Relaxed surfaces of CaMo5O8 (P21/c)

Miller indices refer to the conventional cell with roughly a = 7.6 Å, b = 9.1 Å, c = 10.0 Å, beta = 110.2°. A slab's termination, or an adsorbate's site, needn't be the most stable one. Unless it was free, the lattice is the bulk crystal's, which may come from another functional.

A (011) slab with H added as an adsorbate (8 Ca, 1 H, 40 Mo and 64 O atoms, net moment 0.8 μB), relaxed in r2SCAN with the first 84 atoms held:
113
Lattice="7.535 0 0 3.4557 13.0619 0 0 0 28.3253" pbc="T T F"
O 4.563 12.555 6.531
Ca 3.766 9.98 6.797
O 8.973 5.834 6.919
Ca 5.359 2.903 7.307
O 7.413 12.09 7.274
O 7.611 2.082 7.448
O 4.123 4.955 7.389
O 9.588 8.521 7.356
Mo 3.01 6.754 7.535
Mo 7.42 0.241 7.696
O 4.594 8.061 7.823
O 2.897 1.57 7.901
O 10.044 11.437 7.903
Mo 5.49 6.289 8.129
O 6.694 4.617 8.162
Mo 5.857 12.638 8.205
O 5.249 10.637 8.282
O 5.511 0.917 8.519
O 7.238 7.419 8.496
Mo 8.434 5.7 8.778
O 1.853 3.927 8.885
Mo 8.354 12.01 9.006
Mo 1.317 1.996 9.18
Mo 9.048 8.278 9.212
O 7.935 10.042 9.163
O 4.564 3.246 9.426
Mo 3.461 4.952 9.408
Mo 3.788 11.297 9.558
Mo 3.747 1.362 9.74
O 2.978 9.396 9.843
Mo 4.069 7.692 9.883
Mo 6.022 4.381 10.085
Mo 6.228 10.676 10.067
Mo 6.689 0.624 10.287
O 7.19 2.607 10.282
Mo 6.653 6.942 10.493
O 5.684 8.729 10.522
O 9.565 11.712 10.74
O 7.837 5.203 10.763
Mo 5.194 13.053 11.018
O 2.31 1.977 11.067
O 8.363 8.038 11.119
Mo 2.06 6.373 11.214
O 4.979 1.216 11.402
O 2.972 4.552 11.376
O 4.7 11.079 11.372
Mo 7.75 12.364 11.582
Mo 4.5 5.844 11.819
O 7.331 10.502 11.825
O 5.603 4.082 11.939
O 3.497 7.68 11.87
O 7.658 0.597 12.074
O 6.152 6.876 12.475
Ca 9.366 9.625 12.742
O 6.285 12.96 12.72
Ca 7.638 3.138 12.788
Ca 3.977 2.789 13.037
O 8.785 6.029 13.105
Ca 5.704 9.364 13.083
O 8.918 12.113 13.35
O 3.957 5.33 13.751
O 6.011 1.845 13.886
Mo 7.114 0.083 14.006
O 7.739 8.487 14
O 4.038 11.309 13.955
Mo 7.32 6.624 14.243
O 1.107 1.375 14.449
O 6.635 4.712 14.424
O 2.835 7.91 14.453
Mo 5.475 12.616 14.611
O 6.707 10.951 14.706
O 1.769 3.95 14.758
Mo 2.341 5.936 14.808
O 3.777 0.724 15.062
O 5.505 7.277 15.085
O 9.386 10.26 15.304
Mo 8.417 12.046 15.332
O 4.424 3.32 15.544
Mo 4.926 5.304 15.538
Mo 5.592 1.546 15.74
Mo 8.842 8.313 15.758
Mo 3.466 11.297 15.942
O 4.557 9.593 15.983
Mo 7.867 4.565 16.085
Mo 3.785 7.679 16.221
Mo 0.625 0.966 16.415
O 7.059 2.681 16.405
Mo 2.763 3.931 16.643
O 7.157 8.941 16.688
Mo 6.082 10.677 16.676
Mo 6.727 6.966 16.822
Mo 3.222 0.217 16.986
O 2.243 1.987 16.975
O 6.105 5.007 17.308
O 7.869 11.584 17.351
O 2.315 8.348 17.519
Mo 1.695 6.358 17.615
O 4.928 1.298 17.672
Mo 9.603 12.703 17.701
O 1.187 4.357 17.927
O 5.044 7.539 17.908
O 2.974 10.924 17.999
Mo 4.201 5.684 18.126
Mo 4.501 12.221 18.291
O 4.003 3.837 18.39
O 7.523 0.962 18.46
Ca 6.256 3.033 18.496
O 5.494 10.471 18.522
O 7.675 6.896 18.553
O 2.69 0.18 19.033
Ca 3.782 8.971 19.017
H 2.498 1.106 19.236
O 2.995 6.458 19.296

A (011) slab with H added as an adsorbate (8 Ca, 1 H, 40 Mo and 64 O atoms, net moment 0.9 μB), relaxed in r2SCAN with the first 84 atoms held:
113
Lattice="7.535 0 0 3.4557 13.0619 0 0 0 28.3253" pbc="T T F"
O 4.563 12.555 6.531
Ca 3.766 9.98 6.797
O 8.973 5.834 6.919
Ca 5.359 2.903 7.307
O 7.413 12.09 7.274
O 7.611 2.082 7.448
O 4.123 4.955 7.389
O 9.588 8.521 7.356
Mo 3.01 6.754 7.535
Mo 7.42 0.241 7.696
O 4.594 8.061 7.823
O 2.897 1.57 7.901
O 10.044 11.437 7.903
Mo 5.49 6.289 8.129
O 6.694 4.617 8.162
Mo 5.857 12.638 8.205
O 5.249 10.637 8.282
O 5.511 0.917 8.519
O 7.238 7.419 8.496
Mo 8.434 5.7 8.778
O 1.853 3.927 8.885
Mo 8.354 12.01 9.006
Mo 1.317 1.996 9.18
Mo 9.048 8.278 9.212
O 7.935 10.042 9.163
O 4.564 3.246 9.426
Mo 3.461 4.952 9.408
Mo 3.788 11.297 9.558
Mo 3.747 1.362 9.74
O 2.978 9.396 9.843
Mo 4.069 7.692 9.883
Mo 6.022 4.381 10.085
Mo 6.228 10.676 10.067
Mo 6.689 0.624 10.287
O 7.19 2.607 10.282
Mo 6.653 6.942 10.493
O 5.684 8.729 10.522
O 9.565 11.712 10.74
O 7.837 5.203 10.763
Mo 5.194 13.053 11.018
O 2.31 1.977 11.067
O 8.363 8.038 11.119
Mo 2.06 6.373 11.214
O 4.979 1.216 11.402
O 2.972 4.552 11.376
O 4.7 11.079 11.372
Mo 7.75 12.364 11.582
Mo 4.5 5.844 11.819
O 7.331 10.502 11.825
O 5.603 4.082 11.939
O 3.497 7.68 11.87
O 7.658 0.597 12.074
O 6.152 6.876 12.475
Ca 9.366 9.625 12.742
O 6.285 12.96 12.72
Ca 7.638 3.138 12.788
Ca 3.977 2.789 13.037
O 8.785 6.029 13.105
Ca 5.704 9.364 13.083
O 8.918 12.113 13.35
O 3.957 5.33 13.751
O 6.011 1.845 13.886
Mo 7.114 0.083 14.006
O 7.739 8.487 14
O 4.038 11.309 13.955
Mo 7.32 6.624 14.243
O 1.107 1.375 14.449
O 6.635 4.712 14.424
O 2.835 7.91 14.453
Mo 5.475 12.616 14.611
O 6.707 10.951 14.706
O 1.769 3.95 14.758
Mo 2.341 5.936 14.808
O 3.777 0.724 15.062
O 5.505 7.277 15.085
O 9.386 10.26 15.304
Mo 8.417 12.046 15.332
O 4.424 3.32 15.544
Mo 4.926 5.304 15.538
Mo 5.592 1.546 15.74
Mo 8.842 8.313 15.758
Mo 3.466 11.297 15.942
O 4.557 9.593 15.983
Mo 7.867 4.565 16.085
Mo 3.78 7.681 16.234
O 7.073 2.638 16.444
Mo 0.628 0.886 16.45
Mo 2.759 3.919 16.648
Mo 6.067 10.668 16.628
O 7.15 8.916 16.679
Mo 6.719 6.966 16.83
Mo 3.246 0.219 17.01
O 2.217 1.952 16.972
O 6.103 4.998 17.301
O 7.824 11.483 17.333
O 2.321 8.354 17.531
Mo 1.687 6.354 17.616
Mo 9.416 12.684 17.627
O 4.956 1.351 17.701
O 1.179 4.354 17.925
O 5.019 7.542 17.928
O 2.937 11.043 17.964
Mo 4.188 5.69 18.131
O 7.481 0.668 18.417
O 4.013 3.842 18.376
Mo 4.756 12.096 18.429
Ca 6.268 3.051 18.529
O 5.528 10.31 18.473
O 7.665 6.887 18.554
O 2.725 0.031 18.973
Ca 3.735 9.07 19.093
O 2.954 6.418 19.29
H 4.193 11.601 20.081

A (011) slab with H added as an adsorbate (8 Ca, 1 H, 40 Mo and 64 O atoms), relaxed in r2SCAN with the first 84 atoms held:
113
Lattice="7.535 0 0 3.4557 13.0619 0 0 0 28.3253" pbc="T T F"
O 4.563 12.555 6.531
Ca 3.766 9.98 6.797
O 8.973 5.834 6.919
Ca 5.359 2.903 7.307
O 7.413 12.09 7.274
O 7.611 2.082 7.448
O 4.123 4.955 7.389
O 9.588 8.521 7.356
Mo 3.01 6.754 7.535
Mo 7.42 0.241 7.696
O 4.594 8.061 7.823
O 2.897 1.57 7.901
O 10.044 11.437 7.903
Mo 5.49 6.289 8.129
O 6.694 4.617 8.162
Mo 5.857 12.638 8.205
O 5.249 10.637 8.282
O 5.511 0.917 8.519
O 7.238 7.419 8.496
Mo 8.434 5.7 8.778
O 1.853 3.927 8.885
Mo 8.354 12.01 9.006
Mo 1.317 1.996 9.18
Mo 9.048 8.278 9.212
O 7.935 10.042 9.163
O 4.564 3.246 9.426
Mo 3.461 4.952 9.408
Mo 3.788 11.297 9.558
Mo 3.747 1.362 9.74
O 2.978 9.396 9.843
Mo 4.069 7.692 9.883
Mo 6.022 4.381 10.085
Mo 6.228 10.676 10.067
Mo 6.689 0.624 10.287
O 7.19 2.607 10.282
Mo 6.653 6.942 10.493
O 5.684 8.729 10.522
O 9.565 11.712 10.74
O 7.837 5.203 10.763
Mo 5.194 13.053 11.018
O 2.31 1.977 11.067
O 8.363 8.038 11.119
Mo 2.06 6.373 11.214
O 4.979 1.216 11.402
O 2.972 4.552 11.376
O 4.7 11.079 11.372
Mo 7.75 12.364 11.582
Mo 4.5 5.844 11.819
O 7.331 10.502 11.825
O 5.603 4.082 11.939
O 3.497 7.68 11.87
O 7.658 0.597 12.074
O 6.152 6.876 12.475
Ca 9.366 9.625 12.742
O 6.285 12.96 12.72
Ca 7.638 3.138 12.788
Ca 3.977 2.789 13.037
O 8.785 6.029 13.105
Ca 5.704 9.364 13.083
O 8.918 12.113 13.35
O 3.957 5.33 13.751
O 6.011 1.845 13.886
Mo 7.114 0.083 14.006
O 7.739 8.487 14
O 4.038 11.309 13.955
Mo 7.32 6.624 14.243
O 1.107 1.375 14.449
O 6.635 4.712 14.424
O 2.835 7.91 14.453
Mo 5.475 12.616 14.611
O 6.707 10.951 14.706
O 1.769 3.95 14.758
Mo 2.341 5.936 14.808
O 3.777 0.724 15.062
O 5.505 7.277 15.085
O 9.386 10.26 15.304
Mo 8.417 12.046 15.332
O 4.424 3.32 15.544
Mo 4.926 5.304 15.538
Mo 5.592 1.546 15.74
Mo 8.842 8.313 15.758
Mo 3.466 11.297 15.942
O 4.557 9.593 15.983
Mo 7.867 4.565 16.085
Mo 3.779 7.68 16.224
Mo 0.621 0.964 16.408
O 7.062 2.685 16.397
Mo 2.763 3.928 16.64
Mo 6.046 10.792 16.658
Mo 6.707 6.905 16.824
O 2.232 2.01 16.931
O 7.203 8.974 16.907
Mo 3.195 0.249 17.064
O 6.104 4.997 17.3
O 7.845 11.558 17.36
O 2.314 8.353 17.523
Mo 1.7 6.356 17.609
O 4.932 1.323 17.666
Mo 9.584 12.704 17.696
H 7.514 9.05 17.827
O 1.187 4.369 17.923
O 5.042 7.529 17.91
O 2.941 10.93 18.025
Mo 4.191 5.676 18.137
Mo 4.527 12.239 18.297
O 7.504 0.97 18.433
O 4.013 3.845 18.39
Ca 6.28 3.009 18.517
O 5.501 10.466 18.504
O 7.67 6.928 18.553
O 2.651 0.111 18.913
Ca 3.8 9.015 19.007
O 2.975 6.446 19.293

A (011) slab with H added as an adsorbate (8 Ca, 1 H, 40 Mo and 64 O atoms, net moment 1 μB), relaxed in r2SCAN with the first 84 atoms held:
113
Lattice="7.535 0 0 3.4557 13.0619 0 0 0 28.3253" pbc="T T F"
O 4.563 12.555 6.531
Ca 3.766 9.98 6.797
O 8.973 5.834 6.919
Ca 5.359 2.903 7.307
O 7.413 12.09 7.274
O 7.611 2.082 7.448
O 4.123 4.955 7.389
O 9.588 8.521 7.356
Mo 3.01 6.754 7.535
Mo 7.42 0.241 7.696
O 4.594 8.061 7.823
O 2.897 1.57 7.901
O 10.044 11.437 7.903
Mo 5.49 6.289 8.129
O 6.694 4.617 8.162
Mo 5.857 12.638 8.205
O 5.249 10.637 8.282
O 5.511 0.917 8.519
O 7.238 7.419 8.496
Mo 8.434 5.7 8.778
O 1.853 3.927 8.885
Mo 8.354 12.01 9.006
Mo 1.317 1.996 9.18
Mo 9.048 8.278 9.212
O 7.935 10.042 9.163
O 4.564 3.246 9.426
Mo 3.461 4.952 9.408
Mo 3.788 11.297 9.558
Mo 3.747 1.362 9.74
O 2.978 9.396 9.843
Mo 4.069 7.692 9.883
Mo 6.022 4.381 10.085
Mo 6.228 10.676 10.067
Mo 6.689 0.624 10.287
O 7.19 2.607 10.282
Mo 6.653 6.942 10.493
O 5.684 8.729 10.522
O 9.565 11.712 10.74
O 7.837 5.203 10.763
Mo 5.194 13.053 11.018
O 2.31 1.977 11.067
O 8.363 8.038 11.119
Mo 2.06 6.373 11.214
O 4.979 1.216 11.402
O 2.972 4.552 11.376
O 4.7 11.079 11.372
Mo 7.75 12.364 11.582
Mo 4.5 5.844 11.819
O 7.331 10.502 11.825
O 5.603 4.082 11.939
O 3.497 7.68 11.87
O 7.658 0.597 12.074
O 6.152 6.876 12.475
Ca 9.366 9.625 12.742
O 6.285 12.96 12.72
Ca 7.638 3.138 12.788
Ca 3.977 2.789 13.037
O 8.785 6.029 13.105
Ca 5.704 9.364 13.083
O 8.918 12.113 13.35
O 3.957 5.33 13.751
O 6.011 1.845 13.886
Mo 7.114 0.083 14.006
O 7.739 8.487 14
O 4.038 11.309 13.955
Mo 7.32 6.624 14.243
O 1.107 1.375 14.449
O 6.635 4.712 14.424
O 2.835 7.91 14.453
Mo 5.475 12.616 14.611
O 6.707 10.951 14.706
O 1.769 3.95 14.758
Mo 2.341 5.936 14.808
O 3.777 0.724 15.062
O 5.505 7.277 15.085
O 9.386 10.26 15.304
Mo 8.417 12.046 15.332
O 4.424 3.32 15.544
Mo 4.926 5.304 15.538
Mo 5.592 1.546 15.74
Mo 8.842 8.313 15.758
Mo 3.466 11.297 15.942
O 4.557 9.593 15.983
Mo 7.867 4.565 16.085
Mo 3.797 7.662 16.227
Mo 0.616 0.984 16.426
O 7.038 2.692 16.423
Mo 2.766 3.941 16.633
O 7.165 8.964 16.694
Mo 6.058 10.718 16.674
Mo 6.822 7.044 16.923
O 2.22 1.998 16.95
Mo 3.18 0.235 17.058
O 6.108 5.073 17.222
O 7.846 11.575 17.347
O 2.325 8.337 17.515
Mo 1.757 6.34 17.577
O 4.928 1.305 17.666
Mo 9.589 12.702 17.701
O 1.192 4.384 17.921
O 5.064 7.538 17.915
O 2.947 10.927 18.01
Mo 4.246 5.639 18.202
O 3.978 3.784 18.297
Mo 4.52 12.239 18.302
O 7.488 0.975 18.434
O 5.49 10.46 18.494
Ca 6.202 3.113 18.59
O 7.684 6.952 18.572
O 2.641 0.096 18.914
Ca 3.784 8.961 19.034
O 2.962 6.445 19.277
H 5.311 5.297 19.631

A (011) slab (8 Ca, 40 Mo and 64 O atoms), relaxed in HSE06+D4 with the first 84 atoms held:
112
Lattice="7.535 0 0 3.4557 13.0619 0 0 0 28.3253" pbc="T T F"
O 4.563 12.555 6.531
Ca 3.766 9.98 6.797
O 8.973 5.834 6.919
Ca 5.359 2.903 7.307
O 7.413 12.09 7.274
O 7.611 2.082 7.448
O 4.123 4.955 7.389
O 9.588 8.521 7.356
Mo 3.01 6.754 7.535
Mo 7.42 0.241 7.696
O 4.594 8.061 7.823
O 2.897 1.57 7.901
O 10.044 11.437 7.903
Mo 5.49 6.289 8.129
O 6.694 4.617 8.162
Mo 5.857 12.638 8.205
O 5.249 10.637 8.282
O 5.511 0.917 8.519
O 7.238 7.419 8.496
Mo 8.434 5.7 8.778
O 1.853 3.927 8.885
Mo 8.354 12.01 9.006
Mo 1.317 1.996 9.18
Mo 9.048 8.278 9.212
O 7.935 10.042 9.163
O 4.564 3.246 9.426
Mo 3.461 4.952 9.408
Mo 3.788 11.297 9.558
Mo 3.747 1.362 9.74
O 2.978 9.396 9.843
Mo 4.069 7.692 9.883
Mo 6.022 4.381 10.085
Mo 6.228 10.676 10.067
Mo 6.689 0.624 10.287
O 7.19 2.607 10.282
Mo 6.653 6.942 10.493
O 5.684 8.729 10.522
O 9.565 11.712 10.74
O 7.837 5.203 10.763
Mo 5.194 13.053 11.018
O 2.31 1.977 11.067
O 8.363 8.038 11.119
Mo 2.06 6.373 11.214
O 4.979 1.216 11.402
O 2.972 4.552 11.376
O 4.7 11.079 11.372
Mo 7.75 12.364 11.582
Mo 4.5 5.844 11.819
O 7.331 10.502 11.825
O 5.603 4.082 11.939
O 3.497 7.68 11.87
O 7.658 0.597 12.074
O 6.152 6.876 12.475
Ca 9.366 9.625 12.742
O 6.285 12.96 12.72
Ca 7.638 3.138 12.788
Ca 3.977 2.789 13.037
O 8.785 6.029 13.105
Ca 5.704 9.364 13.083
O 8.918 12.113 13.35
O 3.957 5.33 13.751
O 6.011 1.845 13.886
Mo 7.114 0.083 14.006
O 7.739 8.487 14
O 4.038 11.309 13.955
Mo 7.32 6.624 14.243
O 1.107 1.375 14.449
O 6.635 4.712 14.424
O 2.835 7.91 14.453
Mo 5.475 12.616 14.611
O 6.707 10.951 14.706
O 1.769 3.95 14.758
Mo 2.341 5.936 14.808
O 3.777 0.724 15.062
O 5.505 7.277 15.085
O 9.386 10.26 15.304
Mo 8.417 12.046 15.332
O 4.424 3.32 15.544
Mo 4.926 5.304 15.538
Mo 5.592 1.546 15.74
Mo 8.842 8.313 15.758
Mo 3.466 11.297 15.942
O 4.557 9.593 15.983
Mo 7.867 4.565 16.085
Mo 3.78 7.668 16.196
Mo 0.617 0.983 16.394
O 7.046 2.673 16.381
Mo 2.756 3.938 16.613
Mo 6.054 10.687 16.642
O 7.145 8.936 16.654
Mo 6.718 6.96 16.785
O 2.223 1.987 16.903
Mo 3.176 0.211 17.003
O 6.107 5.013 17.275
O 7.829 11.585 17.309
O 2.319 8.336 17.489
O 4.919 1.291 17.627
Mo 1.689 6.365 17.578
Mo 9.587 12.696 17.665
O 1.201 4.37 17.888
O 5.038 7.525 17.867
O 2.954 10.941 17.989
Mo 4.188 5.687 18.081
Mo 4.514 12.255 18.249
O 3.999 3.855 18.321
O 7.489 0.964 18.391
O 5.499 10.485 18.445
Ca 6.222 3.022 18.476
O 7.681 6.899 18.498
O 2.616 0.097 18.858
Ca 3.788 8.998 18.947
O 2.97 6.433 19.229

A (011) slab with H added as an adsorbate (8 Ca, 1 H, 40 Mo and 64 O atoms, net moment 1 μB), relaxed in HSE06+D4 with the first 84 atoms held:
113
Lattice="7.535 0 0 3.4557 13.0619 0 0 0 28.3253" pbc="T T F"
O 4.563 12.555 6.531
Ca 3.766 9.98 6.797
O 8.973 5.834 6.919
Ca 5.359 2.903 7.307
O 7.413 12.09 7.274
O 7.611 2.082 7.448
O 4.123 4.955 7.389
O 9.588 8.521 7.356
Mo 3.01 6.754 7.535
Mo 7.42 0.241 7.696
O 4.594 8.061 7.823
O 2.897 1.57 7.901
O 10.044 11.437 7.903
Mo 5.49 6.289 8.129
O 6.694 4.617 8.162
Mo 5.857 12.638 8.205
O 5.249 10.637 8.282
O 5.511 0.917 8.519
O 7.238 7.419 8.496
Mo 8.434 5.7 8.778
O 1.853 3.927 8.885
Mo 8.354 12.01 9.006
Mo 1.317 1.996 9.18
Mo 9.048 8.278 9.212
O 7.935 10.042 9.163
O 4.564 3.246 9.426
Mo 3.461 4.952 9.408
Mo 3.788 11.297 9.558
Mo 3.747 1.362 9.74
O 2.978 9.396 9.843
Mo 4.069 7.692 9.883
Mo 6.022 4.381 10.085
Mo 6.228 10.676 10.067
Mo 6.689 0.624 10.287
O 7.19 2.607 10.282
Mo 6.653 6.942 10.493
O 5.684 8.729 10.522
O 9.565 11.712 10.74
O 7.837 5.203 10.763
Mo 5.194 13.053 11.018
O 2.31 1.977 11.067
O 8.363 8.038 11.119
Mo 2.06 6.373 11.214
O 4.979 1.216 11.402
O 2.972 4.552 11.376
O 4.7 11.079 11.372
Mo 7.75 12.364 11.582
Mo 4.5 5.844 11.819
O 7.331 10.502 11.825
O 5.603 4.082 11.939
O 3.497 7.68 11.87
O 7.658 0.597 12.074
O 6.152 6.876 12.475
Ca 9.366 9.625 12.742
O 6.285 12.96 12.72
Ca 7.638 3.138 12.788
Ca 3.977 2.789 13.037
O 8.785 6.029 13.105
Ca 5.704 9.364 13.083
O 8.918 12.113 13.35
O 3.957 5.33 13.751
O 6.011 1.845 13.886
Mo 7.114 0.083 14.006
O 7.739 8.487 14
O 4.038 11.309 13.955
Mo 7.32 6.624 14.243
O 1.107 1.375 14.449
O 6.635 4.712 14.424
O 2.835 7.91 14.453
Mo 5.475 12.616 14.611
O 6.707 10.951 14.706
O 1.769 3.95 14.758
Mo 2.341 5.936 14.808
O 3.777 0.724 15.062
O 5.505 7.277 15.085
O 9.386 10.26 15.304
Mo 8.417 12.046 15.332
O 4.424 3.32 15.544
Mo 4.926 5.304 15.538
Mo 5.592 1.546 15.74
Mo 8.842 8.313 15.758
Mo 3.466 11.297 15.942
O 4.557 9.593 15.983
Mo 7.867 4.565 16.085
Mo 3.781 7.669 16.195
Mo 0.622 0.965 16.384
O 7.057 2.674 16.381
Mo 2.757 3.934 16.612
Mo 6.073 10.676 16.64
O 7.148 8.927 16.66
Mo 6.72 6.955 16.784
Mo 3.212 0.198 16.95
O 2.236 1.976 16.926
O 6.106 5.011 17.277
O 7.856 11.585 17.307
O 2.32 8.335 17.492
O 4.923 1.289 17.621
Mo 1.692 6.361 17.579
Mo 9.598 12.696 17.66
O 1.2 4.362 17.893
O 5.04 7.518 17.867
O 2.978 10.937 17.975
Mo 4.193 5.682 18.08
Mo 4.492 12.236 18.237
O 3.999 3.845 18.335
O 7.508 0.946 18.415
Ca 6.23 3.033 18.451
O 7.684 6.892 18.5
O 5.508 10.493 18.46
Ca 3.807 8.986 18.941
O 2.673 0.189 18.971
H 2.488 1.114 19.175
O 2.978 6.429 19.234
